Relaxed structures: Fm-3m Ca(100) on Cmcm CrB(010)

5 cells of Ca(100) on 9 of CrB(010), with [031] along [001]; the film is strained by −0.8% and −1.0% in the plane and +1.0% along its normal. The learned potential PET-MAD placed the film on the substrate, for up to three pairs of terminations. DFT then relaxed up to 6 Å on each side of the interface, with the rest of the substrate held and the rest of the film rigid, and the same atoms of each slab alone.

The interface (B54Ca25Cr54), relaxed in r2SCAN+rVV10:
133
Lattice="8.6958 0 0 0 8.714 0 0 0 38.4" pbc="T T F"
B 2.176 0 7.278
B 5.075 0 7.278
B 7.973 0 7.278
B 2.176 2.905 7.278
B 5.075 2.905 7.278
B 7.973 2.905 7.278
B 2.176 5.809 7.278
B 5.075 5.809 7.278
B 7.973 5.809 7.278
Cr 0.727 1.452 7.63
Cr 3.625 1.452 7.63
Cr 6.524 1.452 7.63
Cr 0.727 4.357 7.63
Cr 3.625 4.357 7.63
Cr 6.524 4.357 7.63
Cr 0.727 7.262 7.63
Cr 3.625 7.262 7.63
Cr 6.524 7.262 7.63
Cr 2.174 2.903 9.355
Cr 5.073 2.903 9.355
Cr 7.971 2.903 9.355
Cr 2.174 5.808 9.355
Cr 5.073 5.808 9.355
Cr 7.971 5.808 9.355
Cr 2.174 8.712 9.355
Cr 5.073 8.712 9.355
Cr 7.971 8.712 9.355
B 0.724 1.451 9.906
B 3.623 1.451 9.906
B 6.522 1.451 9.906
B 0.724 4.356 9.906
B 3.623 4.356 9.906
B 6.522 4.356 9.906
B 0.724 7.26 9.906
B 3.623 7.26 9.906
B 6.522 7.26 9.906
B 2.173 1.452 10.964
B 5.072 1.452 10.964
B 7.971 1.452 10.964
B 2.173 4.357 10.964
B 5.072 4.357 10.964
B 7.971 4.357 10.964
B 2.173 7.261 10.964
B 5.072 7.261 10.964
B 7.971 7.261 10.964
Cr 0.725 0 11.582
Cr 3.623 0 11.582
Cr 6.522 0 11.582
Cr 0.725 2.905 11.582
Cr 3.623 2.905 11.582
Cr 6.522 2.905 11.582
Cr 0.725 5.809 11.582
Cr 3.623 5.809 11.582
Cr 6.522 5.809 11.582
Cr 2.175 1.454 13.198
Cr 5.076 1.452 13.213
Cr 7.965 1.453 13.208
Cr 2.174 4.359 13.215
Cr 5.067 4.356 13.205
Cr 7.977 4.356 13.206
Cr 2.175 7.259 13.212
Cr 5.067 7.265 13.207
Cr 7.975 7.262 13.206
B 3.62 -0.001 13.839
B 6.521 0.005 13.841
B 0.726 2.909 13.837
B 3.621 2.908 13.839
B 6.522 2.899 13.84
B 0.72 5.809 13.845
B 3.629 5.808 13.845
B 6.52 5.811 13.828
B 0.727 8.71 13.833
B 5.07 0.002 14.865
B 7.971 0.002 14.864
B 2.173 2.909 14.874
B 5.072 2.902 14.869
B 7.972 2.904 14.867
B 2.174 5.81 14.858
B 5.074 5.81 14.877
B 7.969 5.81 14.871
B 2.174 8.712 14.875
Cr 0.727 1.451 15.422
Cr 3.616 1.456 15.442
Cr 6.524 4.357 15.423
Cr 6.521 7.262 15.437
Cr 6.526 1.451 15.507
Cr 0.716 4.359 15.485
Cr 3.629 4.354 15.479
Cr 0.72 7.266 15.476
Cr 3.627 7.262 15.474
Cr 2.171 5.81 17.049
Cr 5.067 0.012 17.103
Cr 5.08 2.904 17.123
Cr 7.978 2.894 17.135
Cr 7.96 8.709 17.118
Cr 2.158 2.918 17.175
Cr 5.069 5.799 17.203
Cr 7.978 5.825 17.168
Cr 2.188 8.708 17.191
B 0.731 1.465 17.449
B 3.624 1.441 17.521
B 6.512 4.355 17.452
B 6.532 7.251 17.51
B 3.612 4.355 17.648
B 3.634 7.26 17.627
B 0.707 4.363 17.679
B 0.723 7.286 17.651
B 6.529 1.449 17.786
Ca 0.342 0.728 19.848
Ca 2.136 5.961 19.77
Ca 5.514 7.829 19.842
Ca 3.87 2.561 19.867
Ca 7.321 4.265 19.863
Ca 1.231 3.4 22.842
Ca 4.707 5.162 22.834
Ca 8.18 6.882 22.845
Ca 2.95 8.632 22.837
Ca 6.445 1.662 22.863
Ca 0.355 0.791 25.634
Ca 3.833 2.534 25.634
Ca 7.312 4.277 25.634
Ca 2.094 6.019 25.634
Ca 5.573 7.762 25.634
Ca 6.442 1.659 28.426
Ca 1.225 3.402 28.426
Ca 4.703 5.144 28.426
Ca 8.181 6.887 28.426
Ca 2.964 8.63 28.426
Ca 0.357 0.782 31.142
Ca 3.836 2.525 31.142
Ca 7.314 4.268 31.142
Ca 2.097 6.01 31.142
Ca 5.575 7.753 31.142

The strained slab of Fm-3m Ca(100) alone (Ca25), relaxed in r2SCAN+rVV10:
25
Lattice="8.6958 0 0 0 8.714 0 0 0 25.6" pbc="T T F"
Ca 0.353 0.801 7.312
Ca 3.826 2.543 7.317
Ca 7.287 4.293 7.293
Ca 2.088 6.022 7.32
Ca 5.556 7.781 7.308
Ca 6.428 1.678 10.017
Ca 1.197 3.427 10.024
Ca 4.693 5.163 10.024
Ca 8.162 6.907 10.014
Ca 2.94 8.649 10.031
Ca 0.344 0.811 12.798
Ca 3.823 2.554 12.798
Ca 7.301 4.296 12.798
Ca 2.083 6.039 12.798
Ca 5.562 7.782 12.798
Ca 6.431 1.678 15.59
Ca 1.214 3.421 15.59
Ca 4.692 5.164 15.59
Ca 8.171 6.907 15.59
Ca 2.953 8.65 15.59
Ca 0.347 0.802 18.307
Ca 3.825 2.545 18.307
Ca 7.303 4.287 18.307
Ca 2.086 6.03 18.307
Ca 5.564 7.773 18.307

The interface (B54Ca25Cr54), relaxed in r2SCAN+rVV10:
133
Lattice="8.6958 0 0 0 8.714 0 0 0 38.4" pbc="T T F"
Cr 2.173 2.903 7.444
Cr 5.072 2.903 7.444
Cr 7.97 2.903 7.444
Cr 2.173 5.808 7.444
Cr 5.072 5.808 7.444
Cr 7.97 5.808 7.444
Cr 2.173 8.712 7.444
Cr 5.072 8.712 7.444
Cr 7.97 8.712 7.444
B 0.725 1.45 7.874
B 3.624 1.45 7.874
B 6.522 1.45 7.874
B 0.725 4.355 7.874
B 3.624 4.355 7.874
B 6.522 4.355 7.874
B 0.725 7.259 7.874
B 3.624 7.259 7.874
B 6.522 7.259 7.874
B 2.174 1.452 8.959
B 5.072 1.452 8.959
B 7.971 1.452 8.959
B 2.174 4.357 8.959
B 5.072 4.357 8.959
B 7.971 4.357 8.959
B 2.174 7.261 8.959
B 5.072 7.261 8.959
B 7.971 7.261 8.959
Cr 0.726 0.002 9.605
Cr 3.624 0.002 9.605
Cr 6.523 0.002 9.605
Cr 0.726 2.907 9.605
Cr 3.624 2.907 9.605
Cr 6.523 2.907 9.605
Cr 0.726 5.811 9.605
Cr 3.624 5.811 9.605
Cr 6.523 5.811 9.605
Cr 2.175 1.453 11.209
Cr 5.074 1.453 11.209
Cr 7.972 1.453 11.209
Cr 2.175 4.357 11.209
Cr 5.074 4.357 11.209
Cr 7.972 4.357 11.209
Cr 2.175 7.262 11.209
Cr 5.074 7.262 11.209
Cr 7.972 7.262 11.209
B 0.725 0 11.832
B 3.623 0 11.832
B 6.522 0 11.832
B 0.725 2.905 11.832
B 3.623 2.905 11.832
B 6.522 2.905 11.832
B 0.725 5.809 11.832
B 3.623 5.809 11.832
B 6.522 5.809 11.832
B 2.174 0 12.848
B 5.073 0 12.848
B 7.971 0 12.848
B 2.174 2.905 12.848
B 5.073 2.905 12.848
B 7.971 2.905 12.848
B 2.174 5.809 12.848
B 5.073 5.809 12.848
B 7.971 5.809 12.848
Cr 0.728 1.452 13.486
Cr 3.62 1.453 13.486
Cr 6.522 1.452 13.49
Cr 0.724 4.357 13.488
Cr 3.626 4.358 13.487
Cr 6.52 4.356 13.482
Cr 0.723 7.261 13.487
Cr 3.624 7.261 13.488
Cr 6.524 7.263 13.482
Cr 5.071 0.007 15.083
Cr 7.973 0.01 15.087
Cr 2.175 2.915 15.082
Cr 5.071 2.895 15.087
Cr 7.973 2.898 15.082
Cr 2.174 5.81 15.093
Cr 5.065 5.812 15.075
Cr 7.979 5.807 15.075
Cr 2.173 8.704 15.082
B 3.626 1.443 15.745
B 0.722 1.462 15.745
B 6.52 4.334 15.725
B 6.524 7.285 15.726
B 6.522 1.452 15.782
B 0.73 4.362 15.759
B 3.622 4.369 15.762
B 0.726 7.25 15.762
B 3.618 7.257 15.759
B 2.174 1.452 16.78
B 7.965 4.327 16.812
B 5.061 4.361 16.807
B 5.08 7.291 16.813
B 7.983 7.258 16.808
B 5.082 1.418 16.851
B 7.962 1.487 16.851
B 2.195 4.383 16.853
B 2.154 7.237 16.853
Cr 0.705 0.019 17.248
Cr 3.643 2.887 17.248
Cr 6.522 5.809 17.163
Cr 0.757 2.919 17.258
Cr 6.479 2.922 17.295
Cr 0.692 5.779 17.299
Cr 3.657 5.84 17.298
Cr 3.592 8.699 17.259
Cr 6.565 8.698 17.296
Ca 4.859 0.922 19.626
Ca 8.182 1.995 19.626
Ca 2.672 4.137 19.622
Ca 1.672 7.492 19.622
Ca 6.518 5.82 19.719
Ca 2.172 1.46 22.592
Ca 5.638 3.229 22.555
Ca 0.402 4.94 22.555
Ca 3.942 6.695 22.555
Ca 7.401 8.406 22.555
Ca 4.78 0.589 25.308
Ca 8.259 2.332 25.308
Ca 3.041 4.075 25.308
Ca 6.52 5.818 25.308
Ca 1.302 7.561 25.308
Ca 2.172 1.457 28.1
Ca 5.65 3.2 28.1
Ca 0.432 4.942 28.1
Ca 3.911 6.685 28.1
Ca 7.389 8.428 28.1
Ca 4.783 0.58 30.817
Ca 8.261 2.323 30.817
Ca 3.043 4.066 30.817
Ca 6.522 5.809 30.817
Ca 1.304 7.551 30.817
